Relaxed structures: Fd-3m YNi2(111) on P42/mnm GeO2(101)

2 cells of YNi2(111) on 2 of GeO2(101), with [10-1] along [10-1]; the film is strained by +4.7% and +1.2% in the plane and −1.9% along its normal. The learned potential PET-MAD placed the film on the substrate, for up to three pairs of terminations. DFT then relaxed up to 6 Å on each side of the interface, with the rest of the substrate held and the rest of the film rigid, and the same atoms of each slab alone.

The strained slab of Fd-3m YNi2(111) alone (24 Ni and 12 Y atoms), relaxed in r2SCAN+rVV10:
36
Lattice="0 5.2558 0 -8.7991 0 0 0 0 24" pbc="T T F"
Y -5.212 1.824 6.745
Y -0.813 4.452 6.745
Ni -8.085 1.824 7.453
Ni -3.685 4.452 7.453
Y -2.218 1.825 7.958
Y -6.617 4.452 7.958
Ni -0.013 0.469 9.349
Ni -4.412 0.553 9.348
Ni -6.552 1.825 9.347
Ni -4.412 3.096 9.349
Ni -0.013 3.181 9.348
Ni -2.152 4.453 9.347
Y -2.193 1.825 10.982
Y -6.592 4.453 10.982
Ni -5.11 1.824 11.389
Ni -0.71 4.452 11.389
Y -8.025 1.825 11.811
Y -3.626 4.453 11.811
Ni -5.814 0.528 13.377
Ni -1.412 0.492 13.376
Ni -3.644 1.826 13.38
Ni -5.812 3.12 13.376
Ni -1.415 3.156 13.377
Ni -8.044 4.453 13.38
Y -8.014 1.825 14.89
Y -3.614 4.453 14.89
Ni -2.142 1.825 15.309
Ni -6.542 4.453 15.309
Y -5.051 1.824 16.219
Y -0.651 4.452 16.219
Ni -7.261 0.527 17.193
Ni -2.863 0.491 17.192
Ni -0.652 1.821 17.194
Ni -7.262 3.119 17.192
Ni -2.861 3.155 17.193
Ni -5.052 4.449 17.194

The interface (32 Ge, 24 Ni, 64 O and 12 Y atoms), relaxed in r2SCAN+rVV10:
132
Lattice="0 5.2558 0 -8.7991 0 0 0 0 46.08" pbc="T T F"
O -8.069 1.678 7.03
O -3.669 1.678 7.03
O -7.333 4.305 7.031
O -2.934 4.305 7.031
Ge -8.42 0.202 7.903
Ge -4.02 0.202 7.903
Ge -6.985 2.829 7.902
Ge -2.585 2.829 7.902
O -5.823 1.628 8.586
O -1.423 1.628 8.586
O -5.18 4.257 8.591
O -0.781 4.257 8.591
O -7.878 0.387 9.627
O -3.478 0.387 9.627
O -7.521 3.014 9.627
O -3.121 3.014 9.627
Ge -6.556 1.548 10.315
Ge -2.156 1.548 10.315
Ge -4.444 4.176 10.317
Ge -0.044 4.176 10.317
O -5.72 0.058 11.065
O -1.32 0.058 11.065
O -5.28 2.686 11.066
O -0.88 2.686 11.066
O -7.451 1.473 11.985
O -3.052 1.473 11.985
O -7.947 4.1 11.985
O -3.547 4.1 11.985
Ge -4.4 2.609 12.726
Ge 0 2.609 12.726
Ge -6.599 5.237 12.726
Ge -2.2 5.237 12.726
O -5.255 1.106 13.461
O -0.856 1.106 13.461
O -5.744 3.734 13.461
O -1.344 3.734 13.461
O -7.943 2.539 14.397
O -3.544 2.539 14.397
O -7.455 5.167 14.397
O -3.055 5.167 14.397
Ge -4.4 1.036 15.133
Ge 0 1.036 15.133
Ge -6.599 3.664 15.133
Ge -2.2 3.664 15.133
O -5.744 2.161 15.868
O -1.344 2.161 15.868
O -5.255 4.789 15.868
O -0.856 4.789 15.868
O -7.943 0.966 16.804
O -3.544 0.966 16.804
O -7.455 3.594 16.804
O -3.055 3.594 16.804
Ge -6.599 2.091 17.54
Ge -2.2 2.091 17.54
Ge -4.4 4.719 17.54
Ge 0 4.719 17.54
O -5.744 0.588 18.275
O -1.344 0.588 18.275
O -5.255 3.216 18.275
O -0.856 3.216 18.275
O -7.455 2.021 19.211
O -3.055 2.021 19.211
O -7.943 4.649 19.211
O -3.544 4.649 19.211
Ge -6.599 0.518 19.946
Ge -2.2 0.518 19.946
Ge -4.4 3.146 19.946
Ge 0 3.146 19.946
O -5.267 1.64 20.683
O -0.858 1.661 20.672
O -5.74 4.265 20.657
O -1.341 4.284 20.696
O -7.47 0.438 21.619
O -3.053 0.453 21.615
O -7.905 3.102 21.597
O -3.574 3.052 21.63
Ge -8.766 1.639 22.295
Ge -2.274 4.189 22.331
Ge -4.464 1.491 22.392
Ge -6.486 4.197 22.363
O -5.25 0.024 23.097
O -0.918 0.167 23.115
O -5.747 2.655 23.141
O -1.288 2.769 23.063
O -3.572 1.51 24.026
O -7.947 1.584 23.991
O -7.424 4.081 24.017
O -2.984 4.153 24.057
Ge -8.593 0.007 24.475
Ge -2.281 2.578 24.663
Ge -6.467 2.507 24.892
Ge -4.147 0.005 25.296
O -5.939 0.947 25.609
O -5.285 3.646 25.703
O -0.098 0.084 26.175
O -7.694 2.856 26.297
Y -6.716 4.701 27.034
Y -0.617 2.028 27.125
Ni -3.854 0.593 29.206
Ni -3.85 3.256 29.227
Ni -8.242 0.609 29.337
Ni -6.08 1.916 29.265
Ni -1.623 4.548 29.255
Ni -8.228 3.251 29.355
Y -1.688 1.933 30.474
Y -6.004 4.562 30.492
Ni -4.554 1.924 31.126
Ni -0.187 4.56 31.181
Y -7.466 1.929 31.649
Y -3.086 4.559 31.611
Ni -5.277 0.616 33.12
Ni -0.877 0.615 33.119
Ni -3.081 1.934 33.118
Ni -5.276 3.243 33.119
Ni -0.878 3.244 33.12
Ni -7.481 4.562 33.118
Y -7.479 1.93 34.67
Y -3.079 4.558 34.67
Ni -1.597 1.93 35.095
Ni -5.996 4.558 35.095
Y -4.511 1.929 35.61
Y -0.111 4.557 35.61
Ni -6.698 0.584 37.089
Ni -2.3 0.65 37.089
Ni -0.143 1.931 37.089
Ni -2.298 3.212 37.089
Ni -6.699 3.277 37.089
Ni -4.543 4.559 37.089
Y -4.502 1.931 38.755
Y -0.103 4.558 38.755
Ni -7.415 1.935 38.873
Ni -3.016 4.563 38.873

The strained slab of Fd-3m YNi2(111) alone (24 Ni and 12 Y atoms), relaxed in r2SCAN+rVV10:
36
Lattice="0 5.2558 0 -8.7991 0 0 0 0 25.6" pbc="T T F"
Y -1.604 2.126 7.289
Y -6.011 4.745 7.287
Ni -8.171 0.817 8.764
Ni -3.773 0.8 8.762
Ni -5.982 2.123 8.762
Ni -8.173 3.43 8.764
Ni -3.773 3.447 8.762
Ni -1.582 4.752 8.762
Y -1.567 2.123 10.291
Y -5.961 4.753 10.289
Ni -4.486 2.123 10.72
Ni -0.086 4.751 10.72
Y -7.396 2.125 11.203
Y -2.994 4.752 11.206
Ni -5.194 0.808 12.729
Ni -0.793 0.808 12.728
Ni -2.998 2.127 12.728
Ni -5.193 3.436 12.728
Ni -0.794 3.436 12.729
Ni -7.397 4.755 12.728
Y -7.396 2.123 14.28
Y -2.996 4.75 14.28
Ni -1.514 2.123 14.705
Ni -5.913 4.751 14.705
Y -4.428 2.122 15.22
Y -0.028 4.75 15.22
Ni -6.615 0.777 16.699
Ni -2.216 0.843 16.698
Ni -0.06 2.123 16.699
Ni -2.215 3.405 16.699
Ni -6.616 3.47 16.698
Ni -4.46 4.751 16.699
Y -4.419 2.123 18.365
Y -0.019 4.751 18.365
Ni -7.332 2.128 18.482
Ni -2.932 4.756 18.482

The interface (32 Ge, 24 Ni, 64 O and 12 Y atoms), relaxed in r2SCAN+rVV10:
132
Lattice="0 5.2558 0 -8.7991 0 0 0 0 44.8" pbc="T T F"
O -8.069 1.678 6.648
O -3.669 1.678 6.648
O -7.333 4.305 6.649
O -2.934 4.305 6.649
Ge -8.42 0.202 7.521
Ge -4.02 0.202 7.521
Ge -6.985 2.829 7.521
Ge -2.585 2.829 7.521
O -5.823 1.628 8.204
O -1.423 1.628 8.204
O -5.18 4.257 8.21
O -0.781 4.257 8.21
O -7.878 0.387 9.246
O -3.478 0.387 9.246
O -7.521 3.014 9.245
O -3.121 3.014 9.245
Ge -6.556 1.548 9.933
Ge -2.156 1.548 9.933
Ge -4.444 4.176 9.935
Ge -0.044 4.176 9.935
O -5.72 0.058 10.683
O -1.32 0.058 10.683
O -5.28 2.686 10.684
O -0.88 2.686 10.684
O -7.451 1.473 11.604
O -3.052 1.473 11.604
O -7.947 4.1 11.603
O -3.547 4.1 11.603
Ge -4.4 2.609 12.344
Ge 0 2.609 12.344
Ge -6.599 5.237 12.344
Ge -2.2 5.237 12.344
O -5.255 1.106 13.079
O -0.856 1.106 13.079
O -5.744 3.734 13.079
O -1.344 3.734 13.079
O -7.943 2.539 14.016
O -3.544 2.539 14.016
O -7.455 5.167 14.016
O -3.055 5.167 14.016
Ge -4.4 1.036 14.751
Ge 0 1.036 14.751
Ge -6.599 3.664 14.751
Ge -2.2 3.664 14.751
O -5.744 2.161 15.486
O -1.344 2.161 15.486
O -5.255 4.789 15.486
O -0.856 4.789 15.486
O -7.943 0.966 16.422
O -3.544 0.966 16.422
O -7.455 3.594 16.422
O -3.055 3.594 16.422
Ge -6.599 2.091 17.158
Ge -2.2 2.091 17.158
Ge -4.4 4.719 17.158
Ge 0 4.719 17.158
O -5.744 0.588 17.893
O -1.344 0.588 17.893
O -5.255 3.216 17.893
O -0.856 3.216 17.893
O -7.455 2.021 18.829
O -3.055 2.021 18.829
O -7.943 4.649 18.829
O -3.544 4.649 18.829
Ge -6.599 0.518 19.565
Ge -2.2 0.518 19.565
Ge -4.4 3.146 19.565
Ge 0 3.146 19.565
O -5.262 1.654 20.325
O -0.86 1.651 20.282
O -5.731 4.273 20.297
O -1.332 4.277 20.303
O -7.459 0.431 21.222
O -3.06 0.442 21.23
O -7.931 3.078 21.224
O -3.548 3.081 21.246
Ge -0.008 1.59 21.923
Ge -4.405 1.594 22.013
Ge -6.571 4.171 21.96
Ge -2.201 4.185 21.958
O -5.264 0.052 22.717
O -0.91 0.124 22.709
O -1.327 2.707 22.696
O -5.724 2.718 22.793
O -7.976 1.541 23.55
O -7.378 4.235 23.633
O -3.538 1.445 23.65
O -2.966 4.124 23.661
Ge -8.733 5.245 24.244
Ge -4.355 5.131 24.295
Ge -6.76 2.604 24.526
Ge -2.071 2.629 24.476
O -0.705 3.827 25.067
O -4.621 3.755 25.463
O -5.27 0.803 25.561
O -8.607 0.736 25.874
Ni -1.254 1.673 26.806
Y -4.164 2.176 26.826
Ni -5.558 4.674 26.932
Y -8.513 4.129 27.022
Ni -1.984 3.114 28.71
Ni -1.966 0.477 28.754
Ni -6.384 0.581 28.78
Ni -8.575 1.779 28.775
Ni -6.331 3.167 28.751
Ni -4.143 4.462 28.811
Y -4.175 1.824 30.118
Y -8.572 4.467 30.191
Ni -7.096 1.87 30.725
Ni -2.662 4.441 30.714
Y -1.22 1.838 31.153
Y -5.597 4.47 31.168
Ni -7.799 0.527 32.696
Ni -3.399 0.526 32.695
Ni -5.603 1.845 32.695
Ni -7.798 3.154 32.695
Ni -3.4 3.155 32.696
Ni -1.204 4.473 32.695
Y -1.209 1.843 34.226
Y -5.609 4.471 34.226
Ni -4.119 1.843 34.697
Ni -8.518 4.471 34.697
Y -7.038 1.843 35.125
Y -2.639 4.471 35.125
Ni -4.84 0.529 36.667
Ni -0.434 0.523 36.667
Ni -2.638 1.838 36.674
Ni -4.834 3.151 36.667
Ni -0.44 3.157 36.667
Ni -7.038 4.466 36.674
Y -7.05 1.842 38.142
Y -2.65 4.47 38.142

The strained slab of Fd-3m YNi2(111) alone (24 Ni and 12 Y atoms), relaxed in r2SCAN+rVV10:
36
Lattice="0 5.2558 0 -8.7991 0 0 0 0 25.6" pbc="T T F"
Ni -1.296 1.816 7.229
Ni -5.696 4.444 7.229
Y -4.216 1.817 7.3
Y -8.616 4.445 7.3
Ni -6.409 0.538 8.996
Ni -2.01 0.466 8.996
Ni -8.573 1.816 8.995
Ni -6.41 3.093 8.996
Ni -2.01 3.166 8.996
Ni -4.173 4.444 8.995
Y -4.199 1.816 10.456
Y -8.599 4.444 10.456
Ni -7.12 1.815 10.976
Ni -2.721 4.443 10.976
Y -1.233 1.816 11.411
Y -5.633 4.444 11.411
Ni -7.834 0.5 12.955
Ni -3.433 0.499 12.954
Ni -5.638 1.818 12.954
Ni -7.833 3.127 12.954
Ni -3.434 3.128 12.955
Ni -1.238 4.446 12.954
Y -1.244 1.816 14.485
Y -5.643 4.444 14.485
Ni -4.153 1.816 14.956
Ni -8.553 4.444 14.956
Y -7.073 1.816 15.383
Y -2.673 4.444 15.383
Ni -4.874 0.502 16.925
Ni -0.469 0.496 16.926
Ni -2.673 1.811 16.932
Ni -4.869 3.124 16.926
Ni -0.475 3.13 16.925
Ni -7.073 4.439 16.932
Y -7.084 1.815 18.401
Y -2.685 4.443 18.401
